Relaxed structures from a DFT study of these cases:
- aniline adsorbed on aminated monoclinic HfO2(001), with 3.8 bridging NH2 and 3.8 bridging OH per nm²
- the reaction aniline → NHPh* + H* (by N-H scission) on aminated monoclinic HfO2(001), with 3.8 bridging NH2 and 3.8 bridging OH per nm²
- the reaction NH2* + aniline → NHPh* + NH3 on aminated monoclinic HfO2(001), with 3.8 bridging NH2 and 3.8 bridging OH per nm²

They can include metastable forms and reference structures, such as a clean host or a free molecule. Learned potentials proposed many of the starting structures, and made any amorphous part.

A slab (C6H28Hf32N8O64), relaxed in r2SCAN+rVV10 with the first 40 atoms held:
138
Lattice="10.179 0 0 0 10.3684 0 0 0 32.5" pbc="T T F"
H 9.373 1.047 6
H 4.284 1.05 6.001
H 4.287 6.232 6
H 9.374 6.232 6.001
H 3.098 2.048 6.49
H 8.188 2.046 6.488
H 3.101 7.231 6.486
H 8.187 7.23 6.488
N 3.767 1.36 6.815
N 8.857 1.359 6.814
N 3.769 6.543 6.813
N 8.856 6.543 6.815
O 4.429 3.962 7.258
O 9.518 3.962 7.258
O 4.428 9.146 7.258
O 9.518 9.146 7.258
H 0.518 0.019 7.366
H 5.608 0.019 7.366
H 0.519 5.203 7.366
H 5.607 5.203 7.37
O 1.145 0.739 7.639
O 6.234 0.739 7.64
O 1.146 5.925 7.638
O 6.234 5.923 7.642
Hf 2.993 4.974 8.156
Hf 8.082 4.974 8.157
Hf 2.992 10.159 8.157
Hf 8.082 10.158 8.157
Hf 5.071 2.413 8.383
Hf 10.161 2.412 8.382
Hf 5.071 7.597 8.383
Hf 10.16 7.596 8.383
O 1.775 3.385 8.637
O 6.864 3.384 8.637
O 1.775 8.568 8.637
O 6.864 8.569 8.637
O 3.574 1.24 9.471
O 8.664 1.239 9.47
O 3.574 6.424 9.47
O 8.663 6.423 9.471
O 4.038 3.897 9.775
O 9.128 3.895 9.775
O 4.039 9.082 9.774
O 9.127 9.081 9.779
O 0.784 1.687 10.324
O 5.872 1.692 10.329
O 0.785 6.87 10.321
O 5.872 6.876 10.329
Hf 2.464 2.774 10.656
Hf 7.553 2.777 10.659
Hf 2.463 7.961 10.655
Hf 7.552 7.963 10.661
Hf 4.7 0.223 11.11
Hf 9.785 0.226 11.112
Hf 4.699 5.406 11.109
Hf 9.788 5.408 11.106
O 1.317 4.292 11.371
O 6.411 4.3 11.372
O 1.317 9.483 11.368
O 6.412 9.488 11.371
O 3.132 1.335 12.047
O 8.215 1.337 12.05
O 3.131 6.518 12.042
O 8.219 6.519 12.047
O 3.625 3.841 12.333
O 8.715 3.843 12.338
O 3.625 9.026 12.327
O 8.712 9.033 12.346
O 0.346 0.884 13.008
O 5.43 0.868 13.019
O 5.43 6.05 13.014
O 0.351 6.065 12.992
Hf 2.054 4.947 13.267
Hf 7.149 4.953 13.275
Hf 2.056 10.138 13.264
Hf 7.146 10.134 13.28
Hf 4.289 2.404 13.724
Hf 9.372 2.402 13.727
Hf 4.292 7.587 13.711
Hf 9.382 7.576 13.72
O 0.882 3.478 14.049
O 5.988 3.465 14.037
O 5.994 8.64 14.025
O 0.888 8.667 14.031
O 2.706 1.281 14.611
O 7.806 1.272 14.619
O 2.716 6.463 14.601
O 7.796 6.467 14.615
O 3.183 3.937 14.901
O 8.28 3.949 14.919
O 3.19 9.125 14.893
O 8.274 9.119 14.948
O 4.96 7.007 15.746
O 10.083 6.961 15.679
O 4.959 1.823 15.758
O 10.045 1.802 15.76
Hf 1.671 2.761 15.994
Hf 6.77 2.765 15.992
Hf 1.693 7.94 15.968
Hf 6.759 7.934 15.995
Hf 3.739 0.22 16.224
Hf 3.752 5.394 16.222
Hf 8.858 0.2 16.252
Hf 8.838 5.407 16.25
O 0.515 4.442 16.716
O 5.61 4.455 16.688
O 0.524 9.629 16.685
O 5.617 9.656 16.652
H 6.221 0.045 16.889
H 1.14 5.158 17.004
H 6.228 5.176 16.986
H 1.144 10.341 17.001
O 2.301 1.224 17.139
O 7.395 1.218 17.133
O 2.317 6.405 17.126
O 7.371 6.414 17.123
N 2.987 9.003 17.547
N 2.983 3.822 17.556
N 8.056 3.826 17.57
N 8.021 9.048 17.741
H 10.117 7.321 17.808
H 3.651 3.13 17.876
H 8.729 3.147 17.904
H 3.653 8.308 17.862
H 7.307 9.64 18.151
H 2.465 4.122 18.373
H 7.546 4.148 18.385
H 2.451 9.275 18.364
C 9.665 7.506 18.769
C 8.581 8.387 18.851
H 0.857 6.219 19.773
C 0.005 6.879 19.893
C 8.038 8.605 20.127
H 7.194 9.282 20.229
C 9.63 7.103 21.147
C 8.55 7.974 21.251
H 10.031 6.614 22.025
H 8.101 8.168 22.218
